Relaxed structures from a DFT study of W(CO)6 adsorbed on hydroxylated hexagonal La2O3(0001), with 10.0 OH per nm²

They can include metastable forms and reference structures, such as a clean host or a free molecule. Learned potentials proposed many of the starting structures, and made any amorphous part.

A slab (C6H12La36O66W), relaxed in r2SCAN+rVV10 with the first 45 atoms held:
121
Lattice="11.7859 0 0 -5.893 10.2069 0 0 0 33" pbc="T T F"
O 1.963 1.134 5
O 5.891 1.134 5
O 9.82 1.134 5
O -0.001 4.536 5
O 3.927 4.536 5
O 7.856 4.536 5
O -1.966 7.938 5
O 1.963 7.938 5
O 5.891 7.938 5
La -0.001 2.267 5.603
La 3.928 2.267 5.603
La 7.856 2.267 5.603
La -1.965 5.67 5.603
La 1.963 5.67 5.603
La 5.892 5.67 5.603
La -3.93 9.072 5.603
La -0.001 9.072 5.603
La 3.928 9.072 5.603
O 3.926 0 7.106
O 7.855 0 7.106
O 11.784 0 7.106
O 1.962 3.402 7.106
O 5.891 3.402 7.106
O 9.82 3.402 7.106
O -0.002 6.805 7.106
O 3.926 6.805 7.106
O 7.855 6.805 7.106
La 1.96 1.131 8.585
La 5.888 1.131 8.585
La 9.817 1.131 8.585
La -0.005 4.533 8.585
La 3.924 4.533 8.585
La 7.853 4.533 8.585
La -1.969 7.936 8.585
La 1.96 7.936 8.585
La 5.888 7.936 8.585
O -0.004 2.265 9.241
O 3.924 2.265 9.241
O 7.853 2.265 9.241
O -1.968 5.668 9.241
O 1.96 5.668 9.241
O 5.889 5.668 9.241
O -3.933 9.07 9.241
O -0.004 9.07 9.241
O 3.924 9.07 9.241
O 5.897 7.929 10.945
O 5.853 1.054 11.012
O 1.908 1.157 11.033
O 9.864 1.183 11.033
O 3.976 4.559 11.118
O 7.774 4.562 11.056
O -1.877 7.862 11.149
O 1.955 7.923 11.153
O -0.008 4.575 11.286
La 3.891 2.225 11.697
La 7.825 2.219 11.704
La -0.01 2.251 11.738
La 5.892 5.779 11.738
La -3.94 9.06 11.695
La 0.014 9.087 11.696
La 4.015 9.119 11.729
La -2.088 5.615 11.784
La 2.049 5.652 11.77
O -5.644 9.818 13.218
O 5.783 2.704 13.274
O -3.97 7.102 13.261
O 4.09 7.29 13.275
O 3.647 0.06 13.395
O 8.146 0.228 13.395
O 2.404 3.233 13.364
O 9.069 3.315 13.368
H 5.901 3.587 13.707
O -0.231 2.328 14.146
O 1.758 5.868 14.147
O 0.061 8.659 14.079
O 5.87 5.174 14.216
O -1.57 5.855 14.2
La 1.785 1.185 14.609
La 5.951 7.792 14.752
La -2.11 8.04 14.764
La 2.229 8.066 14.809
La 5.814 0.758 14.881
La 9.523 1.45 14.925
La 3.728 4.58 14.894
La 8.084 4.743 14.92
La 0.082 4.47 15.008
O 3.935 2.182 15.75
O 4.489 9.516 15.685
O 7.283 2.567 15.765
O -4.072 9.345 15.822
O 3.998 6.723 16.14
O -1.878 3.633 16.336
O -3.841 6.679 16.286
O 1.816 10.052 16.286
H 4.15 9.35 16.572
O -1.044 9.365 16.6
H 3.802 2.133 16.705
H 7.38 2.44 16.716
O 1.092 2.5 16.654
O 2.001 4.487 16.738
O 0.428 7.179 16.68
H -4.018 9.306 16.782
H -0.097 8.023 16.852
H 3.912 6.574 17.087
H -3.845 6.884 17.224
H 1.429 9.923 17.157
H -1.812 3.507 17.288
H -1.601 9.637 17.336
C 1.719 3.37 17.354
H 0.723 6.839 17.535
O 5.023 4.079 18.192
O 2.796 0.059 18.733
C 4.097 3.688 18.77
C 2.65 1.164 19.057
W 2.302 3.104 19.481
O 1.501 6.179 19.509
O -0.81 2.466 19.556
C 0.32 2.67 19.638
C 1.807 5.07 19.598
C 2.815 2.909 21.44
O 3.107 2.801 22.546

A slab (C6H12La36O66W), relaxed in r2SCAN+rVV10 with the first 45 atoms held:
121
Lattice="11.7859 0 0 -5.893 10.2069 0 0 0 33" pbc="T T F"
O 1.963 1.134 5
O 5.891 1.134 5
O 9.82 1.134 5
O -0.001 4.536 5
O 3.927 4.536 5
O 7.856 4.536 5
O -1.966 7.938 5
O 1.963 7.938 5
O 5.891 7.938 5
La -0.001 2.267 5.603
La 3.928 2.267 5.603
La 7.856 2.267 5.603
La -1.965 5.67 5.603
La 1.963 5.67 5.603
La 5.892 5.67 5.603
La -3.93 9.072 5.603
La -0.001 9.072 5.603
La 3.928 9.072 5.603
O 3.926 0 7.106
O 7.855 0 7.106
O 11.784 0 7.106
O 1.962 3.402 7.106
O 5.891 3.402 7.106
O 9.82 3.402 7.106
O -0.002 6.805 7.106
O 3.926 6.805 7.106
O 7.855 6.805 7.106
La 1.96 1.131 8.585
La 5.888 1.131 8.585
La 9.817 1.131 8.585
La -0.005 4.533 8.585
La 3.924 4.533 8.585
La 7.853 4.533 8.585
La -1.969 7.936 8.585
La 1.96 7.936 8.585
La 5.888 7.936 8.585
O -0.004 2.265 9.241
O 3.924 2.265 9.241
O 7.853 2.265 9.241
O -1.968 5.668 9.241
O 1.96 5.668 9.241
O 5.889 5.668 9.241
O -3.933 9.07 9.241
O -0.004 9.07 9.241
O 3.924 9.07 9.241
O 5.886 7.926 10.938
O 5.866 1.047 11.018
O 1.911 1.169 11.032
O 9.876 1.185 11.016
O 3.964 4.558 11.089
O 7.779 4.566 11.079
O -1.894 7.882 11.121
O 1.934 7.91 11.14
O 0.006 4.572 11.398
La 3.902 2.233 11.696
La 7.85 2.218 11.683
La 5.878 5.777 11.72
La -3.96 9.074 11.716
La 0.007 9.076 11.686
La 4.003 9.124 11.714
La -0.01 2.214 11.787
La -2.084 5.65 11.764
La 2.076 5.658 11.804
O 5.872 2.75 13.219
O -4.034 7.088 13.229
O 6.068 9.839 13.151
O 9.216 3.288 13.323
O 4.014 7.319 13.266
O 3.618 0.114 13.44
O 8.132 0.244 13.382
O 2.466 3.219 13.382
H 5.813 3.64 13.66
O 0.032 8.645 14.066
O 5.76 5.17 14.182
O 1.745 5.841 14.226
O -1.675 5.902 14.193
O -0.138 2.252 14.278
La 1.908 1.262 14.717
La 5.895 7.804 14.692
La 5.87 0.78 14.797
La 8.012 4.703 14.754
La 2.205 8.07 14.831
La 9.539 1.423 14.928
La -0.021 4.475 14.906
La -2.097 8.043 14.89
La 3.665 4.566 15.035
O 4.063 2.155 15.747
O 7.297 2.591 15.746
O 4.484 9.508 15.69
O -4.105 9.342 15.853
O 7.578 6.569 16.24
O 3.897 6.741 16.171
O 1.842 10.093 16.249
O -1.908 3.649 16.266
O 1.69 3.562 16.38
H 4.236 9.336 16.606
O -0.955 9.552 16.59
H 4.112 2.189 16.708
H 7.43 2.456 16.691
O 0.347 7.332 16.675
H -0.141 8.228 16.779
H -4.104 9.097 16.784
H 4.001 6.82 17.123
H 1.422 9.989 17.108
H -2.039 3.647 17.219
H 1.783 3.42 17.325
H -1.552 9.632 17.339
C -3.628 6.725 17.424
O -2.486 7.251 17.404
H 0.162 6.871 17.5
O 4.936 4.306 17.624
C 5.715 4.954 18.208
O 5.219 8.602 18.568
C 5.861 7.688 18.873
O 9.009 3.598 19.174
W 7.008 6.066 19.246
C 8.281 4.492 19.258
C -3.443 7.219 20.316
O -2.7 7.864 20.899
C 6.059 5.556 20.955
O 5.52 5.271 21.931

A slab (C6H12La36O66W), relaxed in r2SCAN+rVV10 with the first 45 atoms held:
121
Lattice="11.7859 0 0 -5.893 10.2069 0 0 0 33" pbc="T T F"
O 1.963 1.134 5
O 5.891 1.134 5
O 9.82 1.134 5
O -0.001 4.536 5
O 3.927 4.536 5
O 7.856 4.536 5
O -1.966 7.938 5
O 1.963 7.938 5
O 5.891 7.938 5
La -0.001 2.267 5.603
La 3.928 2.267 5.603
La 7.856 2.267 5.603
La -1.965 5.67 5.603
La 1.963 5.67 5.603
La 5.892 5.67 5.603
La -3.93 9.072 5.603
La -0.001 9.072 5.603
La 3.928 9.072 5.603
O 3.926 0 7.106
O 7.855 0 7.106
O 11.784 0 7.106
O 1.962 3.402 7.106
O 5.891 3.402 7.106
O 9.82 3.402 7.106
O -0.002 6.805 7.106
O 3.926 6.805 7.106
O 7.855 6.805 7.106
La 1.96 1.131 8.585
La 5.888 1.131 8.585
La 9.817 1.131 8.585
La -0.005 4.533 8.585
La 3.924 4.533 8.585
La 7.853 4.533 8.585
La -1.969 7.936 8.585
La 1.96 7.936 8.585
La 5.888 7.936 8.585
O -0.004 2.265 9.241
O 3.924 2.265 9.241
O 7.853 2.265 9.241
O -1.968 5.668 9.241
O 1.96 5.668 9.241
O 5.889 5.668 9.241
O -3.933 9.07 9.241
O -0.004 9.07 9.241
O 3.924 9.07 9.241
O 5.884 1.031 11.021
O 9.885 1.181 11.047
O 5.877 7.95 10.966
O 1.901 1.15 11.059
O 3.968 4.574 11.076
O 7.779 4.581 11.081
O -1.929 7.891 11.117
O 1.926 7.888 11.141
O 0.023 4.574 11.268
La 3.92 2.223 11.677
La 7.85 2.228 11.675
La -2.054 5.638 11.74
La 5.883 5.787 11.723
La -0.008 9.057 11.68
La 3.967 9.11 11.745
La 0.003 2.254 11.762
La 2.074 5.635 11.81
La -3.972 9.065 11.756
O 5.871 2.788 13.205
O 9.168 3.255 13.333
O -4.072 7.12 13.283
O 5.965 9.872 13.27
O 3.716 0.138 13.41
O 8.089 0.308 13.422
O 2.621 3.183 13.385
O 3.985 7.379 13.358
H 5.839 3.689 13.63
O -1.641 5.885 14.083
O 0.091 8.672 14.062
O -0.031 2.391 14.232
O 5.775 5.207 14.151
O 1.801 5.739 14.233
La 5.884 0.8 14.671
La 1.956 1.285 14.706
La 8.026 4.773 14.734
La 9.746 1.375 14.755
La 5.873 7.821 14.753
La 2.118 7.884 14.984
La -1.973 7.991 14.994
La 3.745 4.471 15.055
La -0.029 4.589 15.169
O 4.087 2.083 15.75
O 4.164 9.399 15.818
O -4.117 9.384 15.868
O 6.773 3.049 16.034
O 9.735 3.508 16.194
O 3.967 6.601 16.24
O 7.93 6.662 16.247
O -0.078 6.763 16.304
O 1.739 3.416 16.383
O 7.793 1.186 16.485
O -0.934 9.639 16.545
H 4.186 2.077 16.707
H -4.092 8.996 16.748
H 4.077 9.274 16.769
C 7.241 2.273 16.948
H 9.474 3.42 17.117
H 7.999 6.488 17.192
H 3.988 6.605 17.201
H 0.016 7.01 17.228
H 0.52 9.085 17.166
H 1.971 3.311 17.31
O 1.497 8.915 17.299
H 1.841 9.832 17.316
H -1.444 10.013 17.268
O 4.46 4.178 18.012
C 5.381 3.676 18.517
C 8.037 4.459 19.032
O 8.563 5.487 19.013
O 9.695 0.979 19.112
W 7.022 2.71 19.133
C 8.741 1.611 19.215
C 5.863 1.051 19.403
O 5.158 0.162 19.591
C 6.83 3.05 21.122
O 6.719 3.24 22.25

A slab (C6H12La36O66W), relaxed in r2SCAN+rVV10 with the first 45 atoms held:
121
Lattice="11.7859 0 0 -5.893 10.2069 0 0 0 33" pbc="T T F"
O 1.963 1.134 5
O 5.891 1.134 5
O 9.82 1.134 5
O -0.001 4.536 5
O 3.927 4.536 5
O 7.856 4.536 5
O -1.966 7.938 5
O 1.963 7.938 5
O 5.891 7.938 5
La -0.001 2.267 5.603
La 3.928 2.267 5.603
La 7.856 2.267 5.603
La -1.965 5.67 5.603
La 1.963 5.67 5.603
La 5.892 5.67 5.603
La -3.93 9.072 5.603
La -0.001 9.072 5.603
La 3.928 9.072 5.603
O 3.926 0 7.106
O 7.855 0 7.106
O 11.784 0 7.106
O 1.962 3.402 7.106
O 5.891 3.402 7.106
O 9.82 3.402 7.106
O -0.002 6.805 7.106
O 3.926 6.805 7.106
O 7.855 6.805 7.106
La 1.96 1.131 8.585
La 5.888 1.131 8.585
La 9.817 1.131 8.585
La -0.005 4.533 8.585
La 3.924 4.533 8.585
La 7.853 4.533 8.585
La -1.969 7.936 8.585
La 1.96 7.936 8.585
La 5.888 7.936 8.585
O -0.004 2.265 9.241
O 3.924 2.265 9.241
O 7.853 2.265 9.241
O -1.968 5.668 9.241
O 1.96 5.668 9.241
O 5.889 5.668 9.241
O -3.933 9.07 9.241
O -0.004 9.07 9.241
O 3.924 9.07 9.241
O 5.879 1.046 11.013
O 1.89 1.158 11.041
O 9.891 1.18 11.045
O 5.885 7.937 10.963
O 3.971 4.57 11.107
O 7.78 4.575 11.08
O -1.915 7.879 11.121
O 1.944 7.904 11.128
O -0.001 4.561 11.258
La 3.905 2.214 11.676
La 7.852 2.222 11.683
La 5.886 5.784 11.737
La -3.963 9.074 11.747
La 0.002 9.068 11.658
La 3.988 9.113 11.748
La -0.001 2.25 11.798
La -2.066 5.631 11.752
La 2.042 5.645 11.755
O 5.847 2.782 13.198
O 2.486 3.173 13.33
O 9.176 3.261 13.342
O -4.043 7.143 13.305
O 4.047 7.298 13.323
O 6.034 9.863 13.254
O 3.634 0.131 13.415
O 8.141 0.249 13.398
H 5.876 3.653 13.67
O 0.045 8.655 13.989
O 1.74 5.796 14.146
O -1.666 5.852 14.125
O 5.842 5.189 14.229
O -0.105 2.357 14.333
La 5.894 0.774 14.737
La 1.921 1.286 14.704
La 8.057 4.725 14.817
La 5.898 7.827 14.751
La 9.622 1.425 14.861
La 3.685 4.568 14.87
La -2.001 8.01 14.912
La 2.11 7.992 14.901
La -0.003 4.623 15.165
O 4.156 2.236 15.712
O 7.403 2.494 15.71
O 4.317 9.444 15.799
O -4.078 9.412 15.922
O 3.913 6.594 16.223
O 7.911 6.662 16.298
O 0.065 6.88 16.286
O 1.829 3.537 16.392
O -1.912 3.627 16.388
O 1.611 9.891 16.407
H 7.459 2.247 16.639
H 3.868 9.358 16.649
O -1.149 9.666 16.566
H 4.143 2.216 16.674
H -4.084 8.911 16.743
H 0.818 9.701 16.93
H -1.95 10.089 16.892
H -0.04 7.311 17.138
H 3.865 6.73 17.172
H 1.976 3.432 17.335
H 9.624 3.61 17.315
H -3.781 6.619 17.254
O 5.867 1.715 18.544
O 2.447 7.88 18.769
O -2.266 7.823 18.855
C 5.918 0.747 19.152
C 1.587 8.414 19.299
C -1.394 8.372 19.351
W 0.101 9.32 20.391
C 7.437 0.062 21.486
C -1.327 10.193 21.563
C 0.158 7.742 21.691
O 8.237 0.596 22.104
O 3.771 0.472 22.226
O 0.185 6.869 22.428

A slab (H12La36O60), relaxed in r2SCAN+rVV10 with the first 45 atoms held:
108
Lattice="11.7859 0 0 -5.893 10.2069 0 0 0 29" pbc="T T F"
O 1.963 1.134 5
O 5.891 1.134 5
O 9.82 1.134 5
O -0.001 4.536 5
O 3.927 4.536 5
O 7.856 4.536 5
O -1.966 7.938 5
O 1.963 7.938 5
O 5.891 7.938 5
La -0.001 2.267 5.603
La 3.928 2.267 5.603
La 7.856 2.267 5.603
La -1.965 5.67 5.603
La 1.963 5.67 5.603
La 5.892 5.67 5.603
La -3.93 9.072 5.603
La -0.001 9.072 5.603
La 3.928 9.072 5.603
O 3.926 0 7.106
O 7.855 0 7.106
O 11.784 0 7.106
O 1.962 3.402 7.106
O 5.891 3.402 7.106
O 9.82 3.402 7.106
O -0.002 6.805 7.106
O 3.926 6.805 7.106
O 7.855 6.805 7.106
La 1.96 1.131 8.585
La 5.888 1.131 8.585
La 9.817 1.131 8.585
La -0.005 4.533 8.585
La 3.924 4.533 8.585
La 7.853 4.533 8.585
La -1.969 7.936 8.585
La 1.96 7.936 8.585
La 5.888 7.936 8.585
O -0.004 2.265 9.241
O 3.924 2.265 9.241
O 7.853 2.265 9.241
O -1.968 5.668 9.241
O 1.96 5.668 9.241
O 5.889 5.668 9.241
O -3.933 9.07 9.241
O -0.004 9.07 9.241
O 3.924 9.07 9.241
O 5.888 7.928 10.946
O 5.888 1.04 11.004
O 1.904 1.157 11.013
O 9.869 1.202 11.041
O 3.987 4.572 11.088
O 7.782 4.581 11.078
O -0.014 4.558 11.247
O -1.911 7.88 11.19
O 1.934 7.893 11.162
La 3.911 2.217 11.674
La 7.834 2.234 11.685
La 5.882 5.779 11.741
La -3.997 9.104 11.709
La 0.017 9.074 11.68
La 4.002 9.133 11.715
La 0.013 2.235 11.795
La -2.056 5.61 11.779
La 2.038 5.604 11.769
O 5.967 9.905 13.138
O 5.821 2.733 13.249
O 2.438 3.233 13.202
O -4.05 7.189 13.3
O 4.059 7.313 13.302
O 3.657 0.145 13.444
O 8.119 0.217 13.396
O 9.126 3.3 13.354
H 5.875 3.614 13.704
O 0.035 8.637 14.073
O 5.87 5.189 14.231
O -1.653 5.899 14.201
O 1.716 5.856 14.177
O -0.152 2.395 14.306
La 5.88 7.832 14.736
La -2.176 8.095 14.693
La 5.858 0.76 14.818
La 1.916 1.432 14.768
La 9.589 1.443 14.845
La 2.197 8.061 14.771
La 3.628 4.556 14.907
La 8.064 4.748 14.872
La 0.057 4.547 15.227
O 7.386 2.513 15.719
O 4.191 2.14 15.846
O -4.112 9.45 15.803
O 4.401 9.499 15.767
O 1.908 3.504 16.096
O 3.901 6.67 16.196
O 7.88 6.741 16.294
O -1.918 3.627 16.435
O 1.781 9.978 16.365
H 7.491 2.26 16.642
H 3.678 2.402 16.623
O -1.005 9.252 16.624
H 3.852 9.435 16.559
O 0.382 7.093 16.736
H -4.102 9.037 16.671
H -0.174 7.953 16.828
H 3.951 6.774 17.149
H 1.146 9.783 17.064
H -3.825 6.726 17.251
H -1.566 9.592 17.326
H 9.663 3.505 17.365
H 0.752 6.921 17.607
